Relaxed structures from a DFT study of these cases:
- bis(ethylcyclopentadienyl)ruthenium adsorbed on a full inhibitor layer of iodoethane (bound by EtI → C2H5* + I*; 2.7 per nm²) on bare Cu(111)
- the reaction Ru(EtCp)2 → C14H17Ru* + H* (by C-H scission; Ru(EtCp)2 = bis(ethylcyclopentadienyl)ruthenium) at a full inhibitor layer of iodoethane (bound by EtI → C2H5* + I*; 2.7 per nm²) on bare Cu(111)
- the reaction Ru(EtCp)2 → Ru(EtCp)* + EtCp* (Ru(EtCp)2 = bis(ethylcyclopentadienyl)ruthenium) at a full inhibitor layer of iodoethane (bound by EtI → C2H5* + I*; 2.7 per nm²) on bare Cu(111)
- the reaction [I]* + Ru(EtCp)2 → EtCp* + [I]Ru(EtCp) (Ru(EtCp)2 = bis(ethylcyclopentadienyl)ruthenium) at a full inhibitor layer of iodoethane (bound by EtI → C2H5* + I*; 2.7 per nm²) on bare Cu(111)
- bis(ethylcyclopentadienyl)ruthenium adsorbed on a full inhibitor layer of iodoethane (bound by EtI → C2H5* + I*; 2.7 per nm²), less one molecule per cell, on bare Cu(111)
- the reaction Ru(EtCp)2 → C14H17Ru* + H* (by C-H scission; Ru(EtCp)2 = bis(ethylcyclopentadienyl)ruthenium) at a full inhibitor layer of iodoethane (bound by EtI → C2H5* + I*; 2.7 per nm²), less one molecule per cell, on bare Cu(111)
- the reaction [I]* + Ru(EtCp)2 → EtCp* + [I]Ru(EtCp) (Ru(EtCp)2 = bis(ethylcyclopentadienyl)ruthenium) at a full inhibitor layer of iodoethane (bound by EtI → C2H5* + I*; 2.7 per nm²), less one molecule per cell, on bare Cu(111)
- the reaction Ru(EtCp)2 → Ru(EtCp)* + EtCp* (Ru(EtCp)2 = bis(ethylcyclopentadienyl)ruthenium) at a full inhibitor layer of iodoethane (bound by EtI → C2H5* + I*; 2.7 per nm²), less one molecule per cell, on bare Cu(111)

They can include metastable forms and reference structures, such as a clean host or a free molecule. Learned potentials proposed many of the starting structures, and made any amorphous part.

A slab (C20Cu108H33I3Ru), relaxed in r2SCAN+rVV10 with the first 54 atoms held:
165
Lattice="13.0813 0 0 -6.5407 11.3288 0 0 0 27.5" pbc="T T F"
Cu 2.907 0 6
Cu 7.267 0 6
Cu 11.628 0 6
Cu 0.727 1.259 6
Cu 5.087 1.259 6
Cu 9.448 1.259 6
Cu -1.454 2.518 6
Cu 2.907 2.518 6
Cu 7.267 2.518 6
Cu 0.727 3.776 6
Cu 5.087 3.776 6
Cu 9.448 3.776 6
Cu -1.454 5.035 6
Cu 2.907 5.035 6
Cu 7.267 5.035 6
Cu -3.634 6.294 6
Cu 0.727 6.294 6
Cu 5.087 6.294 6
Cu -1.454 7.553 6
Cu 2.907 7.553 6
Cu 7.267 7.553 6
Cu -3.634 8.811 6
Cu 0.727 8.811 6
Cu 5.087 8.811 6
Cu -5.814 10.07 6
Cu -1.453 10.07 6
Cu 2.907 10.07 6
Cu 1.454 0 8.055
Cu 5.814 0 8.055
Cu 10.174 0 8.055
Cu -0.727 1.259 8.055
Cu 3.634 1.259 8.055
Cu 7.994 1.259 8.055
Cu 1.454 2.518 8.055
Cu 5.814 2.518 8.055
Cu 10.174 2.518 8.055
Cu -0.727 3.776 8.055
Cu 3.634 3.776 8.055
Cu 7.994 3.776 8.055
Cu -2.907 5.035 8.055
Cu 1.454 5.035 8.055
Cu 5.814 5.035 8.055
Cu -0.727 6.294 8.055
Cu 3.634 6.294 8.055
Cu 7.994 6.294 8.055
Cu -2.907 7.553 8.055
Cu 1.454 7.553 8.055
Cu 5.814 7.553 8.055
Cu -5.087 8.811 8.055
Cu -0.727 8.811 8.055
Cu 3.634 8.811 8.055
Cu -2.907 10.07 8.055
Cu 1.454 10.07 8.055
Cu 5.814 10.07 8.055
Cu 2.2 1.248 10.111
Cu 10.906 1.228 10.091
Cu 6.54 1.258 10.127
Cu -0.004 2.512 10.057
Cu 4.364 2.504 10.08
Cu 8.741 2.526 10.094
Cu 2.19 3.758 10.112
Cu 6.514 3.775 10.103
Cu 10.868 3.764 10.117
Cu -0.024 5.028 10.116
Cu 4.348 5.028 10.124
Cu 8.714 5.006 10.126
Cu -2.179 6.273 10.075
Cu 2.17 6.278 10.081
Cu 6.548 6.265 10.102
Cu 0.006 7.546 10.106
Cu 4.354 7.546 10.115
Cu 8.712 7.553 10.114
Cu -2.197 8.815 10.112
Cu 2.176 8.812 10.135
Cu 6.532 8.792 10.121
Cu -4.368 10.061 10.072
Cu -0.004 10.058 10.085
Cu 4.351 10.055 10.078
Cu -2.177 11.318 10.12
Cu 2.165 11.311 10.108
Cu 6.529 11.293 10.117
Cu 0.72 1.259 12.065
Cu 9.465 1.264 12.084
Cu 7.31 2.522 12.111
Cu 11.643 2.455 12.065
Cu 0.729 3.725 12.082
Cu 2.86 5.019 12.143
Cu -3.631 6.32 12.07
Cu 0.661 6.269 12.139
Cu 5.062 6.277 12.119
Cu -1.482 7.543 12.078
Cu 2.889 7.539 12.121
Cu 7.263 7.528 12.138
Cu 0.722 8.804 12.148
Cu 5.084 8.838 12.15
Cu -1.446 10.058 12.135
Cu -3.638 11.287 12.134
Cu 7.293 0.032 12.151
Cu 5.076 1.271 12.158
Cu 2.943 2.479 12.216
Cu 5.036 3.748 12.15
Cu -1.487 4.998 12.176
Cu 7.278 5.004 12.2
Cu -3.659 8.837 12.214
Cu -5.769 10.051 12.152
Cu 2.943 10.091 12.17
Cu 5.085 11.28 12.2
Cu 9.52 3.749 12.521
H 7.902 3.711 13.12
C 4.285 2.543 13.941
C -4.312 10.038 13.928
C 4.317 10.06 13.92
C -2.252 4.422 13.975
H -3.809 11.001 14.137
H 4.974 1.719 14.2
H 4.87 3.451 14.181
H 4.76 9.084 14.182
H 3.254 9.931 14.198
H -5.365 10.231 14.201
H -0.803 2.746 14.426
I 2.052 6.35 14.382
I 6.322 6.497 14.417
I -0.039 10.14 14.4
H 12.504 0.01 14.643
H -3.387 6.259 14.618
H -2.741 8.703 14.708
H 10.913 0.74 14.8
H 8.304 1.344 14.844
H 2.503 1.588 14.802
H 2.434 3.346 14.804
C -1.307 3.644 14.767
C 3.104 2.492 14.924
C -2.66 5.497 14.864
C -3.764 9.013 14.931
C 4.912 11.12 14.857
H -4.393 8.123 14.952
H 7.007 3.664 15.273
C 8.422 1.983 15.707
Ru 9.872 3.63 15.826
C 7.729 3.212 15.935
H -3.76 9.439 15.942
H 4.869 10.769 15.896
H 3.472 2.503 15.958
C -1.109 4.245 16.045
C -1.958 5.395 16.097
H 0.491 1.937 16.194
C 9.291 1.757 16.813
H 9.942 0.908 16.946
H 0.814 4.321 16.911
H -2.052 6.066 16.94
C 0.095 2.305 17.143
C -0.14 3.81 17.098
H 7.665 5.826 17.116
C 8.17 3.76 17.181
H -0.84 1.776 17.34
H 5.546 4.587 17.559
C 9.14 2.851 17.717
C 7.656 5.002 17.836
H 0.813 2.046 17.922
H -0.491 4.165 18.071
C 6.236 4.817 18.374
H 8.334 5.284 18.646
H 9.667 2.981 18.651
H 5.883 5.723 18.869
H 6.193 3.995 19.091

A slab (C6Cu108H15I3), relaxed in r2SCAN+rVV10 with the first 54 atoms held:
132
Lattice="13.0813 0 0 -6.5407 11.3288 0 0 0 22.5" pbc="T T F"
Cu 2.907 0 6
Cu 7.267 0 6
Cu 11.628 0 6
Cu 0.727 1.259 6
Cu 5.087 1.259 6
Cu 9.448 1.259 6
Cu -1.454 2.518 6
Cu 2.907 2.518 6
Cu 7.267 2.518 6
Cu 0.727 3.776 6
Cu 5.087 3.776 6
Cu 9.448 3.776 6
Cu -1.454 5.035 6
Cu 2.907 5.035 6
Cu 7.267 5.035 6
Cu -3.634 6.294 6
Cu 0.727 6.294 6
Cu 5.087 6.294 6
Cu -1.454 7.553 6
Cu 2.907 7.553 6
Cu 7.267 7.553 6
Cu -3.634 8.811 6
Cu 0.727 8.811 6
Cu 5.087 8.811 6
Cu -5.814 10.07 6
Cu -1.453 10.07 6
Cu 2.907 10.07 6
Cu 1.454 0 8.056
Cu 5.814 0 8.056
Cu 10.174 0 8.056
Cu -0.727 1.259 8.056
Cu 3.634 1.259 8.056
Cu 7.994 1.259 8.056
Cu 1.454 2.518 8.056
Cu 5.814 2.518 8.056
Cu 10.174 2.518 8.056
Cu -0.727 3.776 8.056
Cu 3.634 3.776 8.056
Cu 7.994 3.776 8.056
Cu -2.907 5.035 8.056
Cu 1.454 5.035 8.056
Cu 5.814 5.035 8.056
Cu -0.727 6.294 8.056
Cu 3.634 6.294 8.056
Cu 7.994 6.294 8.056
Cu -2.907 7.553 8.056
Cu 1.454 7.553 8.056
Cu 5.814 7.553 8.056
Cu -5.087 8.811 8.056
Cu -0.727 8.811 8.056
Cu 3.634 8.811 8.056
Cu -2.907 10.07 8.056
Cu 1.454 10.07 8.056
Cu 5.814 10.07 8.056
Cu 2.194 1.246 10.119
Cu 6.524 1.243 10.112
Cu 10.911 1.232 10.103
Cu -0.005 2.51 10.069
Cu 4.357 2.508 10.081
Cu 8.72 2.511 10.068
Cu 2.184 3.758 10.123
Cu 6.517 3.777 10.117
Cu 10.896 3.765 10.08
Cu 0.001 5.034 10.101
Cu 4.347 5.029 10.125
Cu 8.701 5.024 10.101
Cu -2.186 6.282 10.077
Cu 2.17 6.281 10.085
Cu 6.537 6.28 10.09
Cu 4.358 7.549 10.121
Cu 0.007 7.55 10.114
Cu 8.715 7.553 10.121
Cu -2.192 8.812 10.118
Cu 2.178 8.814 10.128
Cu 6.538 8.793 10.125
Cu -4.366 10.06 10.074
Cu 0 10.062 10.09
Cu 4.354 10.06 10.078
Cu -2.181 11.318 10.127
Cu 2.172 11.317 10.111
Cu 6.53 11.296 10.125
Cu 7.294 0.042 12.149
Cu 0.701 1.269 12.082
Cu 9.454 1.301 12.1
Cu 7.302 2.515 12.09
Cu 11.624 2.508 12.117
Cu 0.701 3.738 12.107
Cu 9.464 3.766 12.118
Cu -1.474 5.004 12.123
Cu 2.865 5.016 12.143
Cu -3.619 6.272 12.107
Cu 5.07 6.283 12.135
Cu -1.489 7.521 12.099
Cu 7.262 7.525 12.142
Cu 2.899 7.55 12.114
Cu -1.441 10.053 12.143
Cu -3.648 11.278 12.146
Cu 5.061 1.268 12.161
Cu 2.937 2.484 12.216
Cu 5.055 3.742 12.16
Cu 7.288 4.986 12.164
Cu 0.661 6.264 12.162
Cu -3.657 8.825 12.21
Cu 0.717 8.798 12.151
Cu 5.092 8.849 12.152
Cu -5.773 10.052 12.16
Cu 2.944 10.102 12.161
Cu 5.075 11.298 12.21
C 4.299 2.507 13.936
C -4.317 9.995 13.935
C 4.275 10.086 13.923
H 4.957 1.658 14.194
H 4.915 3.388 14.193
H 4.85 9.185 14.205
H 3.235 9.798 14.165
H -5.38 10.127 14.209
H -3.861 10.969 14.184
I 6.499 6.229 14.391
I 2.158 6.391 14.364
I 0.058 10.199 14.398
H 12.225 0.254 14.73
H 10.541 0.763 14.74
H -2.644 8.817 14.731
H 2.464 1.615 14.764
H 2.476 3.371 14.797
H -4.19 7.972 14.77
C 3.106 2.487 14.906
C -3.716 8.947 14.887
C 4.658 11.23 14.873
H 3.467 2.464 15.941
H -3.862 9.259 15.928
H 4.568 10.898 15.914

A slab (C13Cu108H24I2), relaxed in r2SCAN+rVV10 with the first 54 atoms held:
147
Lattice="13.0813 0 0 -6.5407 11.3288 0 0 0 27.5" pbc="T T F"
Cu 2.907 0 6
Cu 7.267 0 6
Cu 11.628 0 6
Cu 0.727 1.259 6
Cu 5.087 1.259 6
Cu 9.448 1.259 6
Cu -1.454 2.518 6
Cu 2.907 2.518 6
Cu 7.267 2.518 6
Cu 0.727 3.776 6
Cu 5.087 3.776 6
Cu 9.448 3.776 6
Cu -1.454 5.035 6
Cu 2.907 5.035 6
Cu 7.267 5.035 6
Cu -3.634 6.294 6
Cu 0.727 6.294 6
Cu 5.087 6.294 6
Cu -1.454 7.553 6
Cu 2.907 7.553 6
Cu 7.267 7.553 6
Cu -3.634 8.811 6
Cu 0.727 8.811 6
Cu 5.087 8.811 6
Cu -5.814 10.07 6
Cu -1.453 10.07 6
Cu 2.907 10.07 6
Cu 1.454 0 8.055
Cu 5.814 0 8.055
Cu 10.174 0 8.055
Cu -0.727 1.259 8.055
Cu 3.634 1.259 8.055
Cu 7.994 1.259 8.055
Cu 1.454 2.518 8.055
Cu 5.814 2.518 8.055
Cu 10.174 2.518 8.055
Cu -0.727 3.776 8.055
Cu 3.634 3.776 8.055
Cu 7.994 3.776 8.055
Cu -2.907 5.035 8.055
Cu 1.454 5.035 8.055
Cu 5.814 5.035 8.055
Cu -0.727 6.294 8.055
Cu 3.634 6.294 8.055
Cu 7.994 6.294 8.055
Cu -2.907 7.553 8.055
Cu 1.454 7.553 8.055
Cu 5.814 7.553 8.055
Cu -5.087 8.811 8.055
Cu -0.727 8.811 8.055
Cu 3.634 8.811 8.055
Cu -2.907 10.07 8.055
Cu 1.454 10.07 8.055
Cu 5.814 10.07 8.055
Cu 2.182 1.236 10.102
Cu 10.894 1.236 10.072
Cu 6.539 1.252 10.112
Cu 0 2.518 10.085
Cu 4.335 2.521 10.123
Cu 8.707 2.473 10.127
Cu 2.167 3.763 10.081
Cu 10.892 3.779 10.093
Cu 0.007 5.006 10.142
Cu 4.364 4.999 10.097
Cu 8.691 5.016 10.108
Cu -2.173 6.272 10.082
Cu 2.153 6.282 10.086
Cu 6.544 6.251 10.102
Cu -0.011 7.544 10.107
Cu 4.358 7.52 10.071
Cu -4.357 7.558 10.092
Cu -2.195 8.795 10.149
Cu 2.174 8.815 10.127
Cu 6.54 8.801 10.088
Cu 4.349 10.048 10.082
Cu -4.374 10.059 10.08
Cu -0.016 10.054 10.084
Cu -2.191 11.314 10.105
Cu 2.165 11.305 10.114
Cu 6.508 11.297 10.135
Cu 6.541 3.758 10.171
Cu 7.265 0 12.114
Cu 0.658 1.227 12.074
Cu 5.044 1.264 12.088
Cu 11.625 2.509 12.063
Cu 9.453 3.761 12.088
Cu 2.894 5.052 12.059
Cu -3.637 6.304 12.07
Cu 5.078 6.282 12.111
Cu 2.927 7.533 12.11
Cu 7.255 7.533 12.086
Cu -1.488 7.551 12.148
Cu 0.751 8.808 12.145
Cu 5.106 8.751 12.082
Cu -1.465 10.065 12.137
Cu -3.663 11.294 12.148
Cu 9.488 1.234 12.153
Cu 2.825 2.49 12.171
Cu 7.303 2.496 12.228
Cu 0.772 3.728 12.242
Cu 5.045 3.768 12.186
Cu -1.466 4.984 12.158
Cu 0.754 6.308 12.15
Cu -3.695 8.835 12.211
Cu 2.96 10.029 12.169
Cu 7.256 10.036 12.171
Cu 5.043 11.291 12.217
Cu 7.291 5.08 12.273
C -4.41 10.039 13.925
C 3.662 11.145 13.929
C 1.863 3.256 14.016
H 2.93 10.342 14.144
H 9.648 0.733 14.192
H 2.87 2.829 14.177
H -5.453 10.306 14.176
H -3.836 10.945 14.199
C 5.707 2.895 14.27
C 5.304 4.261 14.284
H 5.059 2.039 14.418
C 7.134 2.85 14.412
H 1.955 4.294 14.356
C 6.495 5.057 14.437
I -0.666 6.211 14.387
I -0.163 10.319 14.415
H 10.206 2.971 14.529
H 4.307 4.623 14.494
H 9.416 5.348 14.549
C 7.606 4.188 14.585
H 0.883 1.427 14.652
H 7.678 1.959 14.696
H 6.494 6.103 14.713
H -4.603 8.01 14.715
H -2.944 8.606 14.724
H 12.098 0.436 14.836
H -0.132 2.858 14.819
H 5.312 10.016 14.799
C 0.892 2.49 14.912
C -3.987 8.901 14.866
C 4.809 10.977 14.931
C 8.923 4.598 15.18
C 9.885 3.454 15.461
H -4.095 9.212 15.912
H 1.18 2.568 15.968
H 10.783 3.827 15.955
H 4.425 11.015 15.958
H 9.431 2.696 16.102
H 8.699 5.117 16.12

A molecule (C7H9IRu), relaxed in r2SCAN+rVV10:
18
C7H9IRu
I 1.069 2.595 -2.41
Ru 1.255 0.419 -1.082
C 1.426 -0.259 0.896
C 0.044 -0.234 0.489
C -1.04 0.561 1.135
C -2.168 0.967 0.194
C -0.073 -1.13 -0.634
C 1.216 -1.694 -0.902
C 2.14 -1.158 0.044
H 1.852 0.336 1.69
H -1.446 -0.032 1.965
H -0.59 1.45 1.587
H -2.687 0.095 -0.206
H -1.778 1.546 -0.644
H -2.903 1.575 0.721
H -0.971 -1.315 -1.204
H 1.456 -2.369 -1.71
H 3.201 -1.352 0.072
